Relaxed structures from a DFT study of cyclo[CCCHCH(O)CHCH] adsorbed on Ru(10-15)

They can include metastable forms and reference structures, such as a clean host or a free molecule. Learned potentials proposed many of the starting structures, and made any amorphous part.

A slab (C6H4ORu80), relaxed in rev-vdW-DF2 with the first 40 atoms held:
91
Lattice="12.5651 0 0 -1.1695 10.7792 0 0 0 22.5" pbc="T T F"
Ru 6.883 0.747 6
Ru 6.591 3.442 6
Ru 6.299 6.136 6
Ru 6.006 8.831 6
Ru 0.308 0.034 6.134
Ru 0.016 2.728 6.134
Ru -0.276 5.423 6.134
Ru -0.569 8.118 6.134
Ru 4.544 1.856 6.804
Ru 4.252 4.551 6.804
Ru 3.96 7.246 6.804
Ru 3.667 9.941 6.804
Ru 10.535 1.143 6.937
Ru 10.242 3.838 6.937
Ru 9.95 6.533 6.937
Ru 9.657 9.227 6.937
Ru 2.498 0.271 7.607
Ru 2.205 2.966 7.607
Ru 1.913 5.661 7.607
Ru 1.621 8.355 7.607
Ru 8.196 2.252 7.741
Ru 7.903 4.947 7.741
Ru 7.611 7.642 7.741
Ru 7.318 10.337 7.741
Ru 0.159 1.381 8.411
Ru -0.134 4.075 8.411
Ru -0.426 6.77 8.411
Ru -0.718 9.465 8.411
Ru 6.149 0.667 8.544
Ru 5.857 3.362 8.544
Ru 5.564 6.057 8.544
Ru 5.272 8.752 8.544
Ru 10.385 2.49 9.214
Ru 10.092 5.185 9.214
Ru 9.8 7.88 9.214
Ru 9.508 10.574 9.214
Ru 3.81 1.777 9.348
Ru 3.518 4.471 9.348
Ru 3.225 7.166 9.348
Ru 2.933 9.861 9.348
Ru 8.344 0.904 10.02
Ru 8.061 3.594 10.004
Ru 7.762 6.294 10.001
Ru 7.468 8.992 9.994
Ru 1.768 0.172 10.114
Ru 1.473 2.903 10.086
Ru 1.183 5.586 10.129
Ru 0.88 8.281 10.121
Ru 5.985 2.022 10.817
Ru 5.719 4.71 10.792
Ru 5.423 7.41 10.793
Ru 5.118 10.089 10.809
Ru 11.968 1.313 10.907
Ru 11.665 3.986 10.941
Ru 11.379 6.681 10.927
Ru 11.077 9.362 10.927
Ru 3.625 3.148 11.612
Ru 3.338 5.817 11.642
Ru 3.039 8.498 11.619
Ru 3.931 0.417 11.673
Ru 9.635 2.408 11.742
Ru 9.338 5.1 11.739
Ru 9.04 7.786 11.744
Ru 8.736 10.484 11.748
Ru 1.602 1.595 12.278
Ru 1.278 4.248 12.317
Ru 0.966 6.9 12.327
Ru 7.549 0.832 12.488
Ru 7.305 3.543 12.46
Ru 6.962 6.214 12.473
Ru 6.736 8.874 12.462
Ru 0.657 9.589 12.486
Ru 12.021 0.016 13.067
Ru 11.927 2.609 13.146
Ru 11.593 5.338 13.08
Ru 11.228 7.97 13.082
Ru 5.035 4.641 13.218
Ru 4.739 7.332 13.217
Ru 5.291 1.975 13.27
Ru 4.468 10.01 13.261
C 3.488 1.13 13.863
C 2.582 10.491 13.897
C 2.233 1.676 14.341
C 1.595 9.588 14.448
O 12.434 1.153 14.733
H 2.25 2.714 14.697
C 0.289 10.091 14.743
H 1.884 8.579 14.753
C 1.243 0.785 15.074
H -0.371 9.417 15.305
H 1.323 0.926 16.173

A slab (C6H4ORu80), relaxed in rev-vdW-DF2 with the first 40 atoms held:
91
Lattice="12.5651 0 0 -1.1695 10.7792 0 0 0 22.5" pbc="T T F"
Ru 6.883 0.747 6
Ru 6.591 3.442 6
Ru 6.299 6.136 6
Ru 6.006 8.831 6
Ru 0.308 0.034 6.134
Ru 0.016 2.728 6.134
Ru -0.276 5.423 6.134
Ru -0.569 8.118 6.134
Ru 4.544 1.856 6.804
Ru 4.252 4.551 6.804
Ru 3.96 7.246 6.804
Ru 3.667 9.941 6.804
Ru 10.535 1.143 6.937
Ru 10.242 3.838 6.937
Ru 9.95 6.533 6.937
Ru 9.657 9.227 6.937
Ru 2.498 0.271 7.607
Ru 2.205 2.966 7.607
Ru 1.913 5.661 7.607
Ru 1.621 8.355 7.607
Ru 8.196 2.252 7.741
Ru 7.903 4.947 7.741
Ru 7.611 7.642 7.741
Ru 7.318 10.337 7.741
Ru 0.159 1.381 8.411
Ru -0.134 4.075 8.411
Ru -0.426 6.77 8.411
Ru -0.718 9.465 8.411
Ru 6.149 0.667 8.544
Ru 5.857 3.362 8.544
Ru 5.564 6.057 8.544
Ru 5.272 8.752 8.544
Ru 10.385 2.49 9.214
Ru 10.092 5.185 9.214
Ru 9.8 7.88 9.214
Ru 9.508 10.574 9.214
Ru 3.81 1.777 9.348
Ru 3.518 4.471 9.348
Ru 3.225 7.166 9.348
Ru 2.933 9.861 9.348
Ru 8.338 0.904 10.012
Ru 8.056 3.598 9.997
Ru 7.767 6.3 10.006
Ru 7.473 8.997 10.005
Ru 1.764 0.211 10.114
Ru 1.464 2.88 10.122
Ru 1.185 5.574 10.128
Ru 0.892 8.261 10.087
Ru 5.99 2.023 10.808
Ru 5.715 4.708 10.792
Ru 5.426 7.404 10.794
Ru 5.111 10.091 10.817
Ru 11.95 1.315 10.925
Ru 11.67 4.001 10.926
Ru 11.37 6.692 10.941
Ru 11.093 9.37 10.911
Ru 3.621 3.131 11.618
Ru 3.338 5.814 11.644
Ru 3.048 8.481 11.61
Ru 3.928 0.437 11.676
Ru 9.612 2.413 11.748
Ru 9.339 5.111 11.737
Ru 9.057 7.799 11.739
Ru 8.735 10.496 11.749
Ru 1.253 4.247 12.329
Ru 0.99 6.904 12.316
Ru 0.737 9.566 12.278
Ru 7.552 0.815 12.484
Ru 1.528 1.554 12.483
Ru 7.311 3.551 12.46
Ru 6.966 6.207 12.473
Ru 6.721 8.883 12.466
Ru 11.79 2.705 13.077
Ru 11.592 5.362 13.08
Ru 11.333 8.093 13.148
Ru 10.872 10.65 13.072
Ru 5.035 4.635 13.216
Ru 4.744 7.325 13.22
Ru 5.335 1.962 13.262
Ru 4.424 9.987 13.27
C 3.598 1.085 13.899
C 2.48 10.423 13.863
C 1.375 9.615 14.34
C 2.436 1.749 14.45
C 1.272 0.973 14.747
H 1.616 8.604 14.692
O 11.517 9.611 14.734
H 2.498 2.796 14.757
C 0.215 10.267 15.075
H 0.482 1.486 15.311
H 0.325 10.145 16.174

A slab (C6H4ORu80), relaxed in rev-vdW-DF2 with the first 40 atoms held:
91
Lattice="12.5651 0 0 -1.1695 10.7792 0 0 0 22.5" pbc="T T F"
Ru 6.883 0.747 6
Ru 6.591 3.442 6
Ru 6.299 6.136 6
Ru 6.006 8.831 6
Ru 0.308 0.034 6.134
Ru 0.016 2.728 6.134
Ru -0.276 5.423 6.134
Ru -0.569 8.118 6.134
Ru 4.544 1.856 6.804
Ru 4.252 4.551 6.804
Ru 3.96 7.246 6.804
Ru 3.667 9.941 6.804
Ru 10.535 1.143 6.937
Ru 10.242 3.838 6.937
Ru 9.95 6.533 6.937
Ru 9.657 9.227 6.937
Ru 2.498 0.271 7.607
Ru 2.205 2.966 7.607
Ru 1.913 5.661 7.607
Ru 1.621 8.355 7.607
Ru 8.196 2.252 7.741
Ru 7.903 4.947 7.741
Ru 7.611 7.642 7.741
Ru 7.318 10.337 7.741
Ru 0.159 1.381 8.411
Ru -0.134 4.075 8.411
Ru -0.426 6.77 8.411
Ru -0.718 9.465 8.411
Ru 6.149 0.667 8.544
Ru 5.857 3.362 8.544
Ru 5.564 6.057 8.544
Ru 5.272 8.752 8.544
Ru 10.385 2.49 9.214
Ru 10.092 5.185 9.214
Ru 9.8 7.88 9.214
Ru 9.508 10.574 9.214
Ru 3.81 1.777 9.348
Ru 3.518 4.471 9.348
Ru 3.225 7.166 9.348
Ru 2.933 9.861 9.348
Ru 8.342 0.904 10.008
Ru 8.059 3.599 10.016
Ru 7.764 6.29 9.964
Ru 7.457 9.005 10.014
Ru 1.77 0.195 10.116
Ru 1.477 2.894 10.112
Ru 1.176 5.585 10.122
Ru 0.884 8.278 10.119
Ru 6.003 2.003 10.807
Ru 5.687 4.679 10.781
Ru 5.401 7.423 10.788
Ru 5.132 10.089 10.818
Ru 11.968 1.303 10.934
Ru 11.671 3.998 10.95
Ru 11.398 6.693 10.942
Ru 11.104 9.388 10.941
Ru 3.325 5.813 11.626
Ru 3.043 8.524 11.646
Ru 3.932 0.425 11.653
Ru 9.62 2.404 11.743
Ru 3.64 3.122 11.66
Ru 9.014 7.817 11.701
Ru 8.759 10.525 11.719
Ru 9.343 5.098 11.81
Ru 1.577 1.538 12.324
Ru 1.27 4.242 12.336
Ru 0.998 6.922 12.342
Ru 0.719 9.637 12.338
Ru 6.966 6.138 12.379
Ru 7.558 0.808 12.478
Ru 7.231 3.465 12.476
Ru 6.706 8.862 12.63
Ru 11.892 2.644 13.091
Ru 11.603 5.351 13.111
Ru 11.279 8.048 13.08
Ru 11.04 10.767 13.086
Ru 5.314 1.913 13.238
Ru 4.664 7.262 13.226
Ru 4.41 10.051 13.246
Ru 4.991 4.683 13.273
C 8.945 6.199 13.626
C 9.376 7.584 13.766
C 7.772 5.75 14.342
C 8.4 8.525 14.32
H 8.74 9.547 14.525
H 7.741 4.698 14.67
O 5.466 6.289 14.839
C 7.12 8.134 14.798
C 6.854 6.674 15.132
H 6.593 8.85 15.438
H 6.959 6.524 16.227

A slab (C6H4ORu80), relaxed in rev-vdW-DF2 with the first 40 atoms held:
91
Lattice="12.5651 0 0 -1.1695 10.7792 0 0 0 22.5" pbc="T T F"
Ru 6.883 0.747 6
Ru 6.591 3.442 6
Ru 6.299 6.136 6
Ru 6.006 8.831 6
Ru 0.308 0.034 6.134
Ru 0.016 2.728 6.134
Ru -0.276 5.423 6.134
Ru -0.569 8.118 6.134
Ru 4.544 1.856 6.804
Ru 4.252 4.551 6.804
Ru 3.96 7.246 6.804
Ru 3.667 9.941 6.804
Ru 10.535 1.143 6.937
Ru 10.242 3.838 6.937
Ru 9.95 6.533 6.937
Ru 9.657 9.227 6.937
Ru 2.498 0.271 7.607
Ru 2.205 2.966 7.607
Ru 1.913 5.661 7.607
Ru 1.621 8.355 7.607
Ru 8.196 2.252 7.741
Ru 7.903 4.947 7.741
Ru 7.611 7.642 7.741
Ru 7.318 10.337 7.741
Ru 0.159 1.381 8.411
Ru -0.134 4.075 8.411
Ru -0.426 6.77 8.411
Ru -0.718 9.465 8.411
Ru 6.149 0.667 8.544
Ru 5.857 3.362 8.544
Ru 5.564 6.057 8.544
Ru 5.272 8.752 8.544
Ru 10.385 2.49 9.214
Ru 10.092 5.185 9.214
Ru 9.8 7.88 9.214
Ru 9.508 10.574 9.214
Ru 3.81 1.777 9.348
Ru 3.518 4.471 9.348
Ru 3.225 7.166 9.348
Ru 2.933 9.861 9.348
Ru 8.352 0.902 10.041
Ru 8.067 3.591 10.003
Ru 7.761 6.294 10.004
Ru 7.47 8.989 10.002
Ru 1.773 0.187 10.109
Ru 1.474 2.884 10.122
Ru 1.181 5.581 10.114
Ru 0.892 8.274 10.108
Ru 5.993 2.017 10.781
Ru 5.69 4.729 10.781
Ru 5.419 7.414 10.796
Ru 5.126 10.09 10.791
Ru 11.983 1.29 10.944
Ru 11.678 3.999 10.943
Ru 11.091 9.384 10.938
Ru 11.393 6.678 10.951
Ru 3.926 0.429 11.63
Ru 3.052 8.515 11.648
Ru 3.618 3.118 11.651
Ru 3.334 5.817 11.652
Ru 9.038 7.811 11.738
Ru 8.769 10.462 11.721
Ru 9.332 5.105 11.768
Ru 9.6 2.364 11.884
Ru 1.641 1.494 12.33
Ru 1.306 4.254 12.343
Ru 1.03 6.951 12.328
Ru 0.699 9.616 12.322
Ru 7.496 0.803 12.51
Ru 7.188 3.586 12.458
Ru 6.939 6.26 12.47
Ru 6.682 8.894 12.463
Ru 11.996 2.676 13.065
Ru 11.574 5.349 13.11
Ru 11.322 8.058 13.089
Ru 11.052 10.714 13.091
Ru 5.301 1.922 13.231
Ru 4.956 4.666 13.232
Ru 4.717 7.334 13.226
Ru 4.386 9.985 13.225
C 9.845 4.435 13.827
C 10.182 3.025 13.871
C 8.501 4.768 14.229
C 9.28 2.002 14.254
H 9.675 1.011 14.498
O 6.959 1.358 14.511
H 8.246 5.816 14.464
C 7.535 3.746 14.589
C 7.965 2.337 14.926
H 6.682 4.111 15.186
H 8.066 2.203 16.025

A slab (C6H4ORu80), relaxed in rev-vdW-DF2 with the first 40 atoms held:
91
Lattice="12.5651 0 0 -1.1695 10.7792 0 0 0 22.5" pbc="T T F"
Ru 6.883 0.747 6
Ru 6.591 3.442 6
Ru 6.299 6.136 6
Ru 6.006 8.831 6
Ru 0.308 0.034 6.134
Ru 0.016 2.728 6.134
Ru -0.276 5.423 6.134
Ru -0.569 8.118 6.134
Ru 4.544 1.856 6.804
Ru 4.252 4.551 6.804
Ru 3.96 7.246 6.804
Ru 3.667 9.941 6.804
Ru 10.535 1.143 6.937
Ru 10.242 3.838 6.937
Ru 9.95 6.533 6.937
Ru 9.657 9.227 6.937
Ru 2.498 0.271 7.607
Ru 2.205 2.966 7.607
Ru 1.913 5.661 7.607
Ru 1.621 8.355 7.607
Ru 8.196 2.252 7.741
Ru 7.903 4.947 7.741
Ru 7.611 7.642 7.741
Ru 7.318 10.337 7.741
Ru 0.159 1.381 8.411
Ru -0.134 4.075 8.411
Ru -0.426 6.77 8.411
Ru -0.718 9.465 8.411
Ru 6.149 0.667 8.544
Ru 5.857 3.362 8.544
Ru 5.564 6.057 8.544
Ru 5.272 8.752 8.544
Ru 10.385 2.49 9.214
Ru 10.092 5.185 9.214
Ru 9.8 7.88 9.214
Ru 9.508 10.574 9.214
Ru 3.81 1.777 9.348
Ru 3.518 4.471 9.348
Ru 3.225 7.166 9.348
Ru 2.933 9.861 9.348
Ru 8.335 0.901 10.005
Ru 8.038 3.616 10.006
Ru 7.762 6.304 10.024
Ru 7.48 8.986 10.026
Ru 1.768 0.188 10.115
Ru 1.472 2.883 10.119
Ru 1.179 5.579 10.118
Ru 0.887 8.277 10.108
Ru 5.988 2.006 10.782
Ru 5.711 4.689 10.808
Ru 5.404 7.418 10.792
Ru 5.128 10.089 10.8
Ru 11.973 1.311 10.947
Ru 11.674 3.989 10.936
Ru 11.411 6.688 10.924
Ru 11.093 9.395 10.955
Ru 3.929 0.432 11.636
Ru 3.631 3.113 11.639
Ru 3.34 5.803 11.636
Ru 3.05 8.505 11.64
Ru 9.622 2.39 11.689
Ru 8.745 10.519 11.724
Ru 9.315 5.163 11.815
Ru 9.018 7.827 11.807
Ru 1.611 1.505 12.323
Ru 1.289 4.224 12.331
Ru 1.029 6.944 12.331
Ru 0.709 9.616 12.338
Ru 7.541 0.796 12.471
Ru 7.306 3.456 12.547
Ru 6.909 6.207 12.52
Ru 6.649 8.931 12.481
Ru 11.793 2.65 13.129
Ru 11.36 8.047 13.069
Ru 11.041 10.773 13.09
Ru 5.319 1.952 13.226
Ru 4.963 4.607 13.233
Ru 11.69 5.332 13.164
Ru 4.694 7.327 13.232
Ru 4.42 10.025 13.231
C 9.008 4.17 13.662
C 8.581 5.538 13.926
O 9.528 7.789 13.946
C 10.337 3.767 14.103
H 7.479 5.627 14.267
C 9.404 6.55 14.696
C 11.02 4.6 15.086
C 10.765 6.011 15.073
H 8.849 6.834 15.615
H 11.789 4.188 15.743
H 11.333 6.634 15.771
